Relaxed point defects in Ti4CN3 (R-3m)

Each is one defect in a periodic cell, named by the atoms that it adds and removes. Nearby atoms may have rearranged, and its site needn't be the most stable one. Unless it was free, the lattice is the bulk crystal's, which may come from another functional.

W in place of one N atom (C12N35Ti48W), relaxed in r2SCAN:
96
Lattice="9.0236 5.2098 0 0 -10.4195 0 3.0079 -3.4732 -9.841" pbc="T T T"
C 4.503 -11.257 -9.832
C 7.529 -11.256 -9.835
C 9.15 -8.754 -9.771
C 10.505 -6.103 -9.832
C 3.039 -3.482 -9.832
C 8.991 -3.481 -9.834
C 11.908 -3.544 -9.769
C 6.013 -3.331 -9.77
C 10.552 -0.89 -9.834
Ti 3.008 -12.153 -8.59
Ti 7.543 -9.552 -8.622
Ti 4.486 -9.548 -8.623
Ti 2.995 -6.973 -8.623
Ti 9.033 -6.968 -8.622
Ti 6.019 -6.949 -8.633
Ti 10.479 -4.367 -8.598
Ti 4.526 -4.319 -8.612
Ti 7.508 -4.321 -8.621
Ti 6.019 -1.678 -8.6
Ti 9.021 -1.738 -8.6
Ti 10.574 0.841 -8.59
N 4.512 -7.812 -7.361
N 7.521 -7.814 -7.362
N 6.014 -5.21 -7.362
N 3 -10.424 -7.343
N 6.015 -10.39 -7.348
N 10.539 -7.822 -7.342
N 3.036 -5.221 -7.346
N 8.997 -5.227 -7.347
N 4.508 -2.6 -7.342
N 7.517 -2.597 -7.343
N 10.521 -2.609 -7.343
N 9.033 -0.002 -7.344
Ti 4.511 -6.077 -6.151
Ti 7.494 -6.071 -6.155
Ti 3.007 -8.703 -6.149
Ti 6.02 -8.674 -6.149
Ti 10.517 -6.092 -6.141
Ti 3.01 -3.478 -6.097
Ti 6.006 -3.465 -6.147
Ti 9.018 -3.479 -6.138
Ti 4.514 -0.873 -6.142
Ti 7.535 -0.852 -6.145
Ti 10.547 -0.867 -6.142
Ti 9.033 1.742 -6.147
N 4.517 -9.541 -4.946
N 6.021 -6.958 -4.946
N 9.027 -6.95 -4.926
N 3.008 -6.945 -4.927
N 4.524 -4.346 -4.921
N 7.53 -4.34 -4.945
N 10.52 -4.332 -4.946
N 3.008 -1.725 -4.923
N 6.013 -1.735 -4.925
N 9.018 -1.747 -4.947
N 7.509 0.869 -4.946
N 10.519 0.861 -4.92
Ti 3.002 -10.374 -3.764
Ti 6.056 -5.233 -3.774
Ti 8.99 -0.018 -3.769
Ti 1.495 -7.795 -3.715
Ti 4.519 -7.789 -3.723
Ti 7.538 -7.831 -3.725
Ti 3.013 -5.207 -3.71
Ti 9.046 -5.219 -3.719
Ti 1.51 -2.611 -3.705
Ti 4.511 -2.605 -3.706
Ti 7.499 -2.62 -3.714
Ti 5.99 -0.002 -3.718
N 3.008 -8.643 -2.515
N 1.435 -6.141 -2.522
N 4.581 -6.141 -2.52
N 7.553 -6.098 -2.513
N 6.104 -3.501 -2.519
N 9.023 -3.474 -2.512
N 7.485 -0.888 -2.518
N 1.483 -0.777 -2.519
N 4.531 -0.776 -2.521
N 6.016 1.737 -2.512
N 8.935 1.709 -2.52
W 3.007 -3.474 -1.619
Ti 1.096 -4.578 -1.285
Ti 4.92 -4.577 -1.284
Ti 3.009 -1.267 -1.282
Ti 1.476 -9.454 -1.213
Ti 6.086 -7.02 -1.215
Ti 3.007 -6.911 -1.226
Ti 7.619 -4.365 -1.215
Ti 5.984 -1.753 -1.223
Ti 8.952 -1.807 -1.213
Ti 7.423 0.841 -1.215
Ti 4.539 0.965 -1.215
Ti 9.058 3.452 -1.227
C 3.008 -5.169 -0.094
C 1.538 -2.624 -0.092
C 4.476 -2.625 -0.093

Zr in place of one Ti atom (C12N36Ti47Zr), relaxed in r2SCAN:
96
Lattice="9.0236 5.2098 0 0 -10.4195 0 3.0079 -3.4732 -9.841" pbc="T T T"
Ti 3.008 -12.139 -8.646
Ti 7.516 -9.553 -8.621
Ti 4.51 -9.546 -8.62
Ti 3.008 -6.95 -8.623
Ti 6.021 -6.947 -8.621
Ti 9.021 -6.945 -8.623
Ti 4.528 -4.349 -8.646
Ti 7.523 -4.344 -8.621
Ti 10.527 -4.337 -8.621
Ti 6.018 -1.734 -8.622
Ti 9.019 -1.738 -8.621
Ti 10.514 0.86 -8.646
N 10.479 -7.787 -7.382
N 3.008 -5.266 -7.382
N 4.56 -2.577 -7.382
N 3.008 -10.415 -7.348
N 6.02 -10.415 -7.349
N 4.514 -7.82 -7.348
N 7.514 -7.813 -7.348
N 6.02 -5.212 -7.347
N 9.019 -5.206 -7.348
N 7.526 -2.603 -7.349
N 10.526 -2.611 -7.349
N 9.02 -0.002 -7.348
Ti 3.008 -8.682 -6.128
Ti 6.015 -8.684 -6.129
Ti 4.527 -6.11 -6.129
Ti 7.52 -6.078 -6.129
Ti 10.51 -6.047 -6.13
Zr 3.008 -3.473 -6.142
Ti 6.052 -3.471 -6.13
Ti 9.024 -3.472 -6.13
Ti 7.519 -0.869 -6.128
Ti 10.51 -0.899 -6.129
Ti 4.532 -0.838 -6.129
Ti 8.987 1.737 -6.129
N 1.502 -9.546 -4.916
N 4.513 -9.546 -4.916
N 6.02 -6.95 -4.917
N 3.008 -6.95 -4.917
N 9.021 -6.945 -4.918
N 4.558 -4.368 -4.885
N 7.525 -4.343 -4.917
N 3.008 -1.684 -4.884
N 6.019 -1.735 -4.917
N 9.019 -1.741 -4.916
N 10.482 0.842 -4.885
N 7.514 0.867 -4.916
Ti 3.008 -10.413 -3.705
Ti 1.506 -7.819 -3.711
Ti 4.511 -7.819 -3.71
Ti 7.517 -7.812 -3.71
Ti 3.008 -5.231 -3.683
Ti 6.021 -5.213 -3.704
Ti 9.019 -5.209 -3.71
Ti 1.485 -2.595 -3.683
Ti 4.53 -2.594 -3.683
Ti 7.523 -2.602 -3.711
Ti 6.02 0.001 -3.71
Ti 9.018 -0.003 -3.706
N 3.009 -8.676 -2.49
N 1.501 -6.082 -2.49
N 4.514 -6.082 -2.49
N 7.525 -6.081 -2.491
N 3.008 -3.473 -2.491
N 6.02 -3.473 -2.491
N 9.024 -3.473 -2.496
N 1.502 -0.864 -2.492
N 4.514 -0.863 -2.491
N 7.514 -0.872 -2.49
N 6.016 1.736 -2.494
N 9.018 1.735 -2.49
Ti 1.504 -9.552 -1.228
Ti 3.009 -6.948 -1.219
Ti 6.015 -6.946 -1.226
Ti 1.505 -4.342 -1.219
Ti 4.511 -4.341 -1.219
Ti 7.519 -4.341 -1.228
Ti 3.008 -1.738 -1.223
Ti 6.016 -1.737 -1.219
Ti 9.024 -1.737 -1.226
Ti 4.512 0.867 -1.222
Ti 7.52 0.868 -1.222
Ti 9.023 3.473 -1.225
C 1.505 -7.812 -0.005
C 4.516 -7.813 -0.005
C 3.008 -5.21 0
C 6.012 -5.211 -0.005
C 9.023 -5.209 -0.005
C 1.506 -2.608 -0.004
C 4.508 -2.603 -0.003
C 7.519 -2.602 -0.005
C 3.012 0 -0.005
C 6.016 0.001 -0.001
C 9.023 -0.005 -0.005
C 7.517 2.602 -0.005

Zr in place of one C atom (C11N36Ti48Zr), relaxed in r2SCAN:
96
Lattice="9.0236 5.2098 0 0 -10.4195 0 3.0079 -3.4732 -9.841" pbc="T T T"
C 4.487 -6.07 -9.825
C 10.521 -6.102 -9.822
Zr 3.727 -3.066 -9.721
Ti 7.516 -9.55 -8.625
Ti 4.516 -9.535 -8.618
Ti 2.985 -6.963 -8.629
Ti 6.028 -7.007 -8.617
Ti 8.998 -6.956 -8.626
Ti 7.538 -4.345 -8.615
Ti 10.483 -4.298 -8.626
Ti 6.05 -1.721 -8.614
Ti 9.023 -1.739 -8.626
Ti 10.456 0.83 -8.558
Ti 2.821 -11.899 -8.286
Ti 4.641 -4.635 -8.289
N 4.455 -2.64 -7.388
N 7.511 -2.609 -7.35
N 9.015 -0.003 -7.352
N 6.011 -10.424 -7.347
N 2.993 -10.305 -7.269
N 4.518 -7.826 -7.336
N 7.52 -7.83 -7.342
N 10.476 -7.811 -7.3
N 2.99 -5.255 -7.297
N 6.109 -5.278 -7.267
N 9.015 -5.2 -7.339
N 10.514 -2.6 -7.345
Ti 3.018 -8.677 -6.136
Ti 6.025 -8.71 -6.134
Ti 4.508 -6.121 -6.058
Ti 7.525 -6.074 -6.13
Ti 10.47 -6.054 -6.062
Ti 2.996 -3.476 -6.105
Ti 6.012 -3.457 -6.106
Ti 9.005 -3.466 -6.135
Ti 4.534 -0.877 -6.119
Ti 7.527 -0.872 -6.142
Ti 10.532 -0.863 -6.139
Ti 9.024 1.737 -6.125
N 4.537 -9.546 -4.931
N 6.033 -6.964 -4.918
N 9.009 -6.964 -4.912
N 3.011 -6.937 -4.92
N 4.51 -4.347 -4.909
N 7.511 -4.337 -4.924
N 10.521 -4.316 -4.927
N 3.012 -1.748 -4.924
N 6.021 -1.736 -4.922
N 9.008 -1.72 -4.933
N 7.517 0.861 -4.919
N 10.515 0.865 -4.912
Ti 3.063 -10.451 -3.78
Ti 1.491 -7.746 -3.783
Ti 4.533 -7.799 -3.701
Ti 7.509 -7.816 -3.716
Ti 3.004 -5.193 -3.714
Ti 6.023 -5.219 -3.714
Ti 9.009 -5.219 -3.746
Ti 1.52 -2.605 -3.704
Ti 4.505 -2.619 -3.701
Ti 7.524 -2.608 -3.718
Ti 6.009 -0.011 -3.727
Ti 9.006 -0.001 -3.704
N 3.123 -8.614 -2.598
N 9.001 -3.444 -2.577
N 1.516 -0.895 -2.571
N 1.497 -6.075 -2.499
N 4.511 -6.071 -2.497
N 7.51 -6.086 -2.505
N 3.001 -3.472 -2.484
N 5.996 -3.475 -2.499
N 4.509 -0.874 -2.499
N 7.511 -0.877 -2.498
N 6.022 1.728 -2.504
N 9.014 1.719 -2.5
Ti 1.671 -9.451 -1.723
Ti 7.4 -4.332 -1.32
Ti 8.96 3.362 -1.325
Ti 3.017 -6.917 -1.229
Ti 6.01 -6.947 -1.213
Ti 1.496 -4.349 -1.223
Ti 4.487 -4.348 -1.22
Ti 9.021 -1.773 -1.19
Ti 2.974 -1.722 -1.19
Ti 6.011 -1.738 -1.227
Ti 7.503 0.849 -1.222
Ti 4.546 0.858 -1.231
C 1.471 -7.859 -0.002
C 4.504 -7.82 -0.009
C 2.997 -5.228 -0.005
C 6.011 -5.212 -0.004
C 4.497 -2.609 0
C 2.958 -0.007 -0.002
C 5.995 -0.002 -0.004
C 9.013 -0.011 -0.002
C 7.515 2.603 -0.004

Zr in place of one N atom (C12N35Ti48Zr), relaxed in r2SCAN:
96
Lattice="9.0236 5.2098 0 0 -10.4195 0 3.0079 -3.4732 -9.841" pbc="T T T"
C 4.504 -11.262 -9.837
C 7.532 -11.26 -9.838
C 9.147 -8.751 -9.78
C 10.512 -6.098 -9.837
C 3.037 -3.476 -9.84
C 8.999 -3.476 -9.838
C 11.915 -3.54 -9.779
C 6.016 -3.333 -9.778
C 10.549 -0.887 -9.838
Ti 3.01 -12.154 -8.607
Ti 4.499 -9.559 -8.608
Ti 7.535 -9.561 -8.607
Ti 2.992 -6.956 -8.608
Ti 9.04 -6.95 -8.608
Ti 6.02 -6.947 -8.574
Ti 10.494 -4.36 -8.604
Ti 4.512 -4.321 -8.607
Ti 7.525 -4.321 -8.609
Ti 6.023 -1.69 -8.603
Ti 9.025 -1.736 -8.608
Ti 10.567 0.849 -8.603
N 4.514 -7.814 -7.353
N 7.524 -7.815 -7.354
N 3.033 -5.217 -7.35
N 6.021 -5.207 -7.354
N 3.003 -10.421 -7.347
N 6.017 -10.392 -7.35
N 10.543 -7.819 -7.347
N 9.005 -5.22 -7.349
N 4.509 -2.597 -7.346
N 7.523 -2.595 -7.346
N 10.52 -2.607 -7.346
N 9.032 -0.006 -7.347
Ti 3.01 -8.685 -6.14
Ti 6.021 -8.675 -6.139
Ti 4.52 -6.073 -6.141
Ti 7.513 -6.078 -6.134
Ti 10.53 -6.085 -6.144
Ti 3.015 -3.476 -6.114
Ti 6.012 -3.476 -6.149
Ti 9.02 -3.476 -6.143
Ti 4.508 -0.864 -6.145
Ti 7.523 -0.857 -6.136
Ti 10.539 -0.863 -6.146
Ti 9.032 1.736 -6.149
N 4.518 -9.543 -4.939
N 3.009 -6.957 -4.941
N 6.023 -6.954 -4.936
N 9.019 -6.941 -4.941
N 4.525 -4.344 -4.935
N 7.532 -4.337 -4.939
N 10.524 -4.332 -4.942
N 3.01 -1.723 -4.939
N 6.029 -1.729 -4.944
N 9.023 -1.744 -4.943
N 7.514 0.869 -4.939
N 10.52 0.863 -4.937
Ti 3.007 -10.387 -3.752
Ti 3.014 -5.266 -3.789
Ti 6.046 -5.224 -3.758
Ti 1.459 -2.579 -3.785
Ti 4.565 -2.571 -3.787
Ti 9.003 -0.011 -3.753
Ti 1.498 -7.794 -3.715
Ti 4.522 -7.792 -3.722
Ti 7.538 -7.832 -3.723
Ti 9.049 -5.213 -3.721
Ti 7.505 -2.622 -3.716
Ti 5.996 -0.001 -3.718
N 3.01 -8.645 -2.514
N 1.454 -6.122 -2.519
N 4.568 -6.123 -2.518
N 7.553 -6.095 -2.513
N 6.081 -3.495 -2.516
N 9.026 -3.472 -2.509
N 7.49 -0.885 -2.517
N 1.493 -0.797 -2.518
N 4.526 -0.797 -2.519
N 6.019 1.738 -2.508
N 8.962 1.715 -2.516
Zr 3.013 -3.468 -1.604
Ti 1.482 -9.468 -1.223
Ti 6.074 -7.008 -1.221
Ti 3.007 -6.9 -1.23
Ti 1.118 -4.568 -1.221
Ti 4.903 -4.568 -1.22
Ti 7.606 -4.358 -1.225
Ti 5.979 -1.759 -1.23
Ti 8.966 -1.794 -1.224
Ti 3.011 -1.284 -1.221
Ti 7.442 0.85 -1.223
Ti 4.537 0.95 -1.225
Ti 9.068 3.449 -1.232
C 3.011 -5.188 -0.049
C 1.524 -2.612 -0.048
C 4.498 -2.613 -0.046

V in place of one Ti atom (C12N36Ti47V, net moment 0.5 μB), relaxed in r2SCAN:
96
Lattice="9.0236 5.2098 0 0 -10.4195 0 3.0079 -3.4732 -9.841" pbc="T T T"
C 4.511 -11.285 -9.838
C 3.01 -8.682 -9.839
C 6.015 -8.666 -9.834
C 9.022 -8.682 -9.839
C 4.525 -6.086 -9.835
C 7.506 -6.086 -9.835
C 10.526 -6.08 -9.838
C 3.011 -3.474 -9.839
C 6.016 -3.475 -9.839
C 9.021 -3.474 -9.838
C 7.52 -0.866 -9.838
C 10.529 -0.87 -9.838
V 6.016 -6.944 -8.698
Ti 3.007 -12.156 -8.618
Ti 4.514 -9.537 -8.609
Ti 7.518 -9.536 -8.611
Ti 3.021 -6.95 -8.612
Ti 9.01 -6.952 -8.61
Ti 4.521 -4.35 -8.611
Ti 7.507 -4.35 -8.61
Ti 10.526 -4.343 -8.619
Ti 6.016 -1.734 -8.619
Ti 9.024 -1.736 -8.618
Ti 10.53 0.868 -8.621
N 4.518 -7.812 -7.352
N 7.514 -7.812 -7.352
N 6.017 -5.217 -7.353
N 3.008 -10.418 -7.347
N 6.016 -10.413 -7.347
N 10.527 -7.816 -7.345
N 3.014 -5.213 -7.346
N 9.018 -5.213 -7.347
N 4.513 -2.605 -7.345
N 7.519 -2.605 -7.347
N 10.528 -2.605 -7.346
N 9.023 0 -7.345
Ti 2.993 -8.688 -6.121
Ti 6.016 -8.667 -6.144
Ti 4.529 -6.087 -6.148
Ti 7.509 -6.088 -6.145
Ti 10.527 -6.077 -6.131
Ti 3.011 -3.476 -6.132
Ti 6.017 -3.461 -6.125
Ti 9.02 -3.475 -6.129
Ti 4.51 -0.863 -6.131
Ti 7.515 -0.866 -6.129
Ti 10.528 -0.869 -6.132
Ti 9.037 1.727 -6.124
N 1.504 -9.552 -4.92
N 4.514 -9.549 -4.922
N 3.011 -6.945 -4.923
N 6.016 -6.946 -4.924
N 9.02 -6.946 -4.923
N 1.505 -4.341 -4.921
N 4.512 -4.344 -4.923
N 7.517 -4.345 -4.922
N 3.008 -1.738 -4.919
N 6.016 -1.737 -4.921
N 9.024 -1.736 -4.919
N 7.519 0.871 -4.923
Ti 3.007 -10.419 -3.713
Ti 1.505 -7.819 -3.707
Ti 4.516 -7.814 -3.712
Ti 7.513 -7.813 -3.713
Ti 3 -5.209 -3.714
Ti 6.014 -5.212 -3.717
Ti 9.03 -5.204 -3.714
Ti 1.501 -2.606 -3.71
Ti 4.517 -2.602 -3.71
Ti 7.52 -2.604 -3.708
Ti 6.017 -0.006 -3.712
Ti 9.026 0.002 -3.713
N 3.007 -8.677 -2.492
N 1.502 -6.077 -2.495
N 4.513 -6.077 -2.497
N 7.525 -6.081 -2.494
N 3.008 -3.473 -2.494
N 6.016 -3.475 -2.497
N 9.023 -3.473 -2.492
N 1.506 -0.867 -2.496
N 4.509 -0.867 -2.495
N 7.514 -0.871 -2.491
N 6.016 1.736 -2.493
N 9.024 1.734 -2.496
Ti 1.502 -9.553 -1.218
Ti 3.01 -6.929 -1.21
Ti 6.016 -6.947 -1.219
Ti 1.508 -4.341 -1.215
Ti 4.511 -4.342 -1.219
Ti 7.519 -4.343 -1.221
Ti 3.007 -1.74 -1.219
Ti 6 -1.745 -1.206
Ti 9.024 -1.737 -1.222
Ti 4.512 0.869 -1.223
Ti 7.52 0.87 -1.223
Ti 9.037 3.464 -1.21

V in place of one C atom (C11N36Ti48V, net moment 1.8 μB), relaxed in r2SCAN:
96
Lattice="9.0236 5.2098 0 0 -10.4195 0 3.0079 -3.4732 -9.841" pbc="T T T"
C 9.038 -8.679 -9.839
C 4.509 -6.12 -9.832
C 10.489 -6.06 -9.83
C 10.538 -0.856 -9.838
V 3.842 -2.988 -9.6
Ti 4.511 -9.557 -8.62
Ti 7.524 -9.561 -8.627
Ti 2.988 -6.974 -8.627
Ti 6.028 -7.019 -8.621
Ti 8.987 -6.95 -8.625
Ti 7.513 -4.341 -8.617
Ti 10.474 -4.291 -8.626
Ti 6.031 -1.73 -8.613
Ti 9.019 -1.726 -8.629
Ti 10.497 0.853 -8.569
Ti 2.808 -11.932 -8.378
Ti 4.606 -4.627 -8.382
N 6.01 -10.427 -7.35
N 4.455 -2.64 -7.408
N 7.508 -2.607 -7.354
N 9.025 0.003 -7.354
N 2.985 -10.329 -7.29
N 4.515 -7.835 -7.338
N 7.517 -7.829 -7.341
N 10.479 -7.808 -7.312
N 2.996 -5.254 -7.31
N 6.082 -5.273 -7.286
N 9.005 -5.198 -7.342
N 10.512 -2.6 -7.345
Ti 3.015 -8.686 -6.139
Ti 6.021 -8.709 -6.133
Ti 4.508 -6.115 -6.07
Ti 7.517 -6.071 -6.131
Ti 10.48 -6.063 -6.076
Ti 3.007 -3.471 -6.127
Ti 6.002 -3.464 -6.114
Ti 8.999 -3.463 -6.136
Ti 4.518 -0.877 -6.127
Ti 7.522 -0.872 -6.146
Ti 10.531 -0.869 -6.145
Ti 9.024 1.738 -6.127
N 4.53 -9.547 -4.932
N 6.03 -6.961 -4.913
N 9.007 -6.962 -4.916
N 3.012 -6.942 -4.921
N 4.511 -4.35 -4.912
N 7.506 -4.338 -4.926
N 10.519 -4.322 -4.932
N 3.008 -1.751 -4.928
N 6.018 -1.736 -4.926
N 9.008 -1.719 -4.931
N 7.519 0.864 -4.915
N 10.521 0.864 -4.915
Ti 3.056 -10.445 -3.772
Ti 1.497 -7.759 -3.771
Ti 4.519 -7.809 -3.695
Ti 7.519 -7.809 -3.7
Ti 3.008 -5.194 -3.714
Ti 6.029 -5.213 -3.701
Ti 9.001 -5.225 -3.747
Ti 1.514 -2.599 -3.702
Ti 4.506 -2.616 -3.711
Ti 7.523 -2.615 -3.714
Ti 6.01 -0.012 -3.727
Ti 9.008 -0.003 -3.702
N 3.088 -8.636 -2.577
N 9.003 -3.449 -2.567
N 1.514 -0.894 -2.563
N 1.496 -6.08 -2.503
N 4.514 -6.077 -2.494
N 7.529 -6.073 -2.484
N 3.007 -3.478 -2.488
N 6.016 -3.475 -2.487
N 4.504 -0.874 -2.503
N 7.511 -0.869 -2.499
N 6.019 1.732 -2.499
N 9.024 1.739 -2.488
Ti 1.6 -9.498 -1.655
Ti 7.484 -4.326 -1.261
Ti 9.015 3.432 -1.262
Ti 3.012 -6.939 -1.229
Ti 6.03 -6.936 -1.211
Ti 1.495 -4.356 -1.226
Ti 4.505 -4.355 -1.222
Ti 9.013 -1.759 -1.198
Ti 2.981 -1.738 -1.201
Ti 6.005 -1.735 -1.23
Ti 4.524 0.867 -1.23
Ti 7.506 0.87 -1.224
C 1.45 -7.893 -0.002
C 4.505 -7.819 -0.01
C 3.001 -5.238 -0.006
C 4.495 -2.611 -0.004
C 2.914 -0.008 -0.004
C 5.987 0.007 -0.007
C 9.01 -0.012 -0.005

V in place of one N atom (C12N35Ti48V, net moment 1.1 μB), relaxed in r2SCAN:
96
Lattice="9.0236 5.2098 0 0 -10.4195 0 3.0079 -3.4732 -9.841" pbc="T T T"
C 4.507 -11.264 -9.838
C 9.126 -8.737 -9.798
C 10.513 -6.096 -9.839
C 3.033 -3.477 -9.84
C 11.937 -3.527 -9.797
C 6.015 -3.359 -9.796
C 10.548 -0.883 -9.84
Ti 3.01 -12.153 -8.602
Ti 4.499 -9.55 -8.622
Ti 7.536 -9.551 -8.621
Ti 3 -6.964 -8.622
Ti 9.031 -6.956 -8.621
Ti 6.019 -6.947 -8.622
Ti 10.496 -4.359 -8.611
Ti 4.522 -4.325 -8.614
Ti 7.516 -4.325 -8.622
Ti 6.023 -1.692 -8.611
Ti 9.026 -1.736 -8.61
Ti 10.563 0.85 -8.605
N 6.016 -10.397 -7.352
N 4.515 -7.81 -7.357
N 7.524 -7.813 -7.357
N 6.019 -5.209 -7.357
N 9.007 -5.221 -7.351
N 3.004 -10.419 -7.347
N 10.541 -7.82 -7.346
N 3.031 -5.214 -7.35
N 4.509 -2.601 -7.345
N 7.519 -2.598 -7.347
N 10.525 -2.605 -7.348
N 9.032 -0.002 -7.347
Ti 3.009 -8.693 -6.146
Ti 6.021 -8.672 -6.147
Ti 4.514 -6.071 -6.142
Ti 7.504 -6.074 -6.146
Ti 10.525 -6.092 -6.138
Ti 3.014 -3.476 -6.1
Ti 6.006 -3.468 -6.142
Ti 9.02 -3.478 -6.144
Ti 4.512 -0.871 -6.139
Ti 7.53 -0.853 -6.143
Ti 10.548 -0.861 -6.14
Ti 9.039 1.741 -6.142
N 4.518 -9.542 -4.941
N 6.024 -6.953 -4.938
N 3.01 -6.944 -4.927
N 9.029 -6.948 -4.926
N 1.502 -4.344 -4.917
N 4.52 -4.341 -4.917
N 7.531 -4.339 -4.94
N 10.525 -4.332 -4.941
N 3.011 -1.729 -4.92
N 6.017 -1.735 -4.927
N 9.022 -1.743 -4.942
N 7.514 0.869 -4.94
Ti 3.006 -10.389 -3.751
Ti 6.045 -5.223 -3.758
Ti 9.005 -0.01 -3.753
Ti 1.501 -7.793 -3.715
Ti 4.519 -7.79 -3.723
Ti 7.541 -7.828 -3.724
Ti 3.013 -5.225 -3.721
Ti 9.049 -5.218 -3.72
Ti 1.496 -2.599 -3.717
Ti 4.53 -2.594 -3.719
Ti 7.502 -2.619 -3.715
Ti 5.995 -0.004 -3.718
N 3.01 -8.65 -2.514
N 1.458 -6.12 -2.517
N 4.564 -6.121 -2.516
N 7.55 -6.092 -2.513
N 6.079 -3.493 -2.514
N 9.026 -3.472 -2.51
N 7.494 -0.883 -2.517
N 1.492 -0.802 -2.515
N 4.527 -0.801 -2.517
N 6.019 1.738 -2.51
N 8.965 1.717 -2.514
V 3.014 -3.469 -1.5
Ti 1.183 -4.529 -1.257
Ti 4.837 -4.53 -1.256
Ti 3.01 -1.36 -1.256
Ti 1.487 -9.477 -1.221
Ti 6.069 -7 -1.222
Ti 3.009 -6.907 -1.232
Ti 7.595 -4.358 -1.223
Ti 5.984 -1.754 -1.231
Ti 8.972 -1.786 -1.223
Ti 4.533 0.941 -1.224
Ti 7.451 0.85 -1.223
Ti 9.062 3.452 -1.232
C 3.011 -5.163 -0.083
C 1.545 -2.625 -0.082
C 4.476 -2.626 -0.082
C 4.522 -7.789 0
C 5.994 -0.004 0
